Relaxed crystal structures

Mn2ScSbO6 (P1), relaxed in r2SCAN+U:
{"group": "P1", "cell": {"a": 6.2, "b": 6.278, "c": 6.276, "alpha": 91, "beta": 90.54, "gamma": 91.06}, "sites": [["Sb", "1a", 0, 0, 0], ["Sb", "1a", 0.4994, 0.4992, 0.4991], ["Sc", "1a", 0.2521, 0.4376, 0.9431], ["Sc", "1a", 0.9411, 0.2512, 0.4391], ["Mn", "1a", 0.4408, 0.9565, 0.253], ["Mn", "1a", 0.7485, 0.5648, 0.0535], ["Mn", "1a", 0.0556, 0.7547, 0.5591], ["Mn", "1a", 0.5584, 0.0405, 0.7485], ["O", "1a", 0.4203, 0.5519, 0.1987], ["O", "1a", 0.1961, 0.416, 0.5827], ["O", "1a", 0.5918, 0.2014, 0.4373], ["O", "1a", 0.5596, 0.4389, 0.8019], ["O", "1a", 0.8046, 0.564, 0.4265], ["O", "1a", 0.4188, 0.7963, 0.557], ["O", "1a", 0.3007, 0.1025, 0.9571], ["O", "1a", 0.9631, 0.3059, 0.0956], ["O", "1a", 0.0839, 0.9725, 0.3041], ["O", "1a", 0.6995, 0.9073, 0.0432], ["O", "1a", 0.0588, 0.703, 0.911], ["O", "1a", 0.914, 0.0527, 0.7015]]}

Mn2ScSbO6 (C2/c), relaxed in r2SCAN+U:
{"group": "C2/c", "cell": {"a": 9.102, "b": 8.992, "c": 6.058, "beta": 92.13}, "sites": [["Mn", "8f", 0.1331, 0.1103, 0.4448], ["Sc", "4e", 0, 0.5636, 0.25], ["Sb", "4c", 0.25, 0.25, 0], ["O", "8f", 0.105, 0.0998, 0.0872], ["O", "8f", 0.1134, 0.4152, 0.0639], ["O", "8f", 0.1661, 0.2702, 0.6926]]}

Mn2InSbO6 (P-1), relaxed in r2SCAN+U:
{"group": "P-1", "cell": {"a": 6.195, "b": 6.406, "c": 6.33, "alpha": 90.78, "beta": 89.83, "gamma": 90.95}, "sites": [["Sb", "1a", 0, 0, 0], ["Sb", "1h", 0.5, 0.5, 0.5], ["In", "2i", 0.2493, 0.4302, 0.9349], ["Mn", "2i", 0.9464, 0.2453, 0.4467], ["Mn", "2i", 0.4374, 0.9751, 0.2608], ["O", "2i", 0.4265, 0.5429, 0.1986], ["O", "2i", 0.1974, 0.4287, 0.5888], ["O", "2i", 0.5814, 0.2057, 0.4501], ["O", "2i", 0.3039, 0.0945, 0.9472], ["O", "2i", 0.9536, 0.3009, 0.0805], ["O", "2i", 0.0889, 0.9681, 0.2957]]}

Mn3In3SnSbO12 (R3), relaxed in r2SCAN+U:
{"group": "R3", "cell": {"a": 8.981, "c": 10.885}, "sites": [["Sn", "3a", 0, 0, -0.0008], ["Sb", "3a", 0, 0, 0.5016], ["In", "9b", 0.0399, 0.2648, 0.2118], ["Mn", "9b", 0.9652, 0.7431, 0.788], ["O", "9b", 0.0243, 0.1998, 0.4031], ["O", "9b", 0.964, 0.7984, 0.599], ["O", "9b", 0.1871, 0.1618, 0.1233], ["O", "9b", 0.8133, 0.8326, 0.8822]]}

Mn3In3HfSbO12 (R3), relaxed in r2SCAN+U:
{"group": "R3", "cell": {"a": 9.026, "c": 10.83}, "sites": [["Hf", "3a", 0, 0, -0.0066], ["Sb", "3a", 0, 0, 0.5012], ["In", "9b", 0.0415, 0.2647, 0.2095], ["Mn", "9b", 0.9641, 0.7386, 0.7881], ["O", "9b", 0.0248, 0.1987, 0.4018], ["O", "9b", 0.9636, 0.799, 0.5991], ["O", "9b", 0.1885, 0.1629, 0.1231], ["O", "9b", 0.8106, 0.8272, 0.8834]]}

Mn3In3TiSbO12 (R3), relaxed in r2SCAN+U:
{"group": "R3", "cell": {"a": 8.969, "c": 10.591}, "sites": [["Ti", "3a", 0, 0, -0.0096], ["Sb", "3a", 0, 0, 0.5027], ["In", "9b", 0.0398, 0.2628, 0.2048], ["Mn", "9b", 0.9653, 0.7385, 0.7936], ["O", "9b", 0.0239, 0.1999, 0.4018], ["O", "9b", 0.9653, 0.7972, 0.6002], ["O", "9b", 0.1851, 0.1584, 0.1168], ["O", "9b", 0.8149, 0.8344, 0.8899]]}

Mn3In3TiSbO12 (R3), relaxed in r2SCAN+U:
{"group": "R3", "cell": {"a": 5.38, "c": 28.38}, "sites": [["Mn", "3a", 0, 0, 0.072], ["Sb", "3a", 0, 0, 0.1806], ["In", "3a", 0, 0, 0.3263], ["In", "3a", 0, 0, 0.4356], ["Mn", "3a", 0, 0, 0.5767], ["Ti", "3a", 0, 0, 0.6841], ["Mn", "3a", 0, 0, 0.8255], ["In", "3a", 0, 0, 0.9335], ["O", "9b", 0.7092, -0.01, 0.1344], ["O", "9b", 0.2873, 0.9575, 0.3817], ["O", "9b", 0.7048, -0.0143, 0.6351], ["O", "9b", 0.296, 0.9653, 0.8818]]}

Mn3In3TiSbO12 (P1), relaxed in r2SCAN+U:
{"group": "P1", "cell": {"a": 11.265, "b": 5.66, "c": 5.655, "alpha": 56.81, "beta": 56.99, "gamma": 57.27}, "sites": [["Mn", "1a", 0.0705, 0.141, 0.141], ["In", "1a", 0.578, 0.1764, 0.1351], ["Sb", "1a", 0.1747, 0.3704, 0.3573], ["In", "1a", 0.6894, 0.389, 0.3545], ["Mn", "1a", 0.3278, 0.6641, 0.6312], ["Mn", "1a", 0.8265, 0.6603, 0.6429], ["In", "1a", 0.4311, 0.8937, 0.8519], ["Ti", "1a", 0.9337, 0.8604, 0.8774], ["O", "1a", 0.274, 1.0113, 0.2405], ["O", "1a", 0.8092, 0.9735, 0.2088], ["O", "1a", 0.1157, 0.6072, 0.9811], ["O", "1a", 0.629, 0.5744, 0.9535], ["O", "1a", 0.4931, 0.273, 0.546], ["O", "1a", 0.9923, 0.2365, 0.5777], ["O", "1a", 0.2303, 0.1099, 0.7189], ["O", "1a", 0.7522, 0.0692, 0.7418], ["O", "1a", 0.3606, 0.4831, 0.079], ["O", "1a", 0.8844, 0.505, 0.0516], ["O", "1a", 0.0475, 0.7299, 0.4705], ["O", "1a", 0.5313, 0.7811, 0.4535]]}

Mn3In3TiSbO12 (P213), relaxed in r2SCAN+U:
{"group": "P2_13", "cell": {"a": 9.945}, "sites": [["Ti", "4a", 0.2438, 0.2438, 0.2438], ["Sb", "4a", 0.7486, 0.7486, 0.7486], ["In", "12b", 0.4623, 0.0029, 0.2552], ["Mn", "12b", 0.5338, 0.0014, 0.7517], ["O", "12b", 0.3841, 0.1631, 0.3835], ["O", "12b", 0.62, 0.8294, 0.62], ["O", "12b", 0.8817, 0.6653, 0.879], ["O", "12b", 0.1252, 0.3308, 0.119]]}
